Relaxed structures from a DFT study of the gas-phase protolysis SiBr4 + CH3OH → SiBr3OCH3 + HBr

They can include metastable forms and fragments. Learned potentials proposed many of the starting structures.

A free molecule (3 Br, 1 C, 3 H, 1 O and 1 Si atoms, singlet), relaxed in ωB97X-D3(BJ):
9
pbc="F F F"
C 1.388 0.334 0.22
H 1.209 0.603 1.274
H 2.393 -0.096 0.121
H 1.315 1.238 -0.405
O 0.453 -0.653 -0.212
Si -1.144 -0.432 -0.24
Br -1.896 0.026 1.769
Br -1.667 1.247 -1.551
Br -2.051 -2.267 -0.976
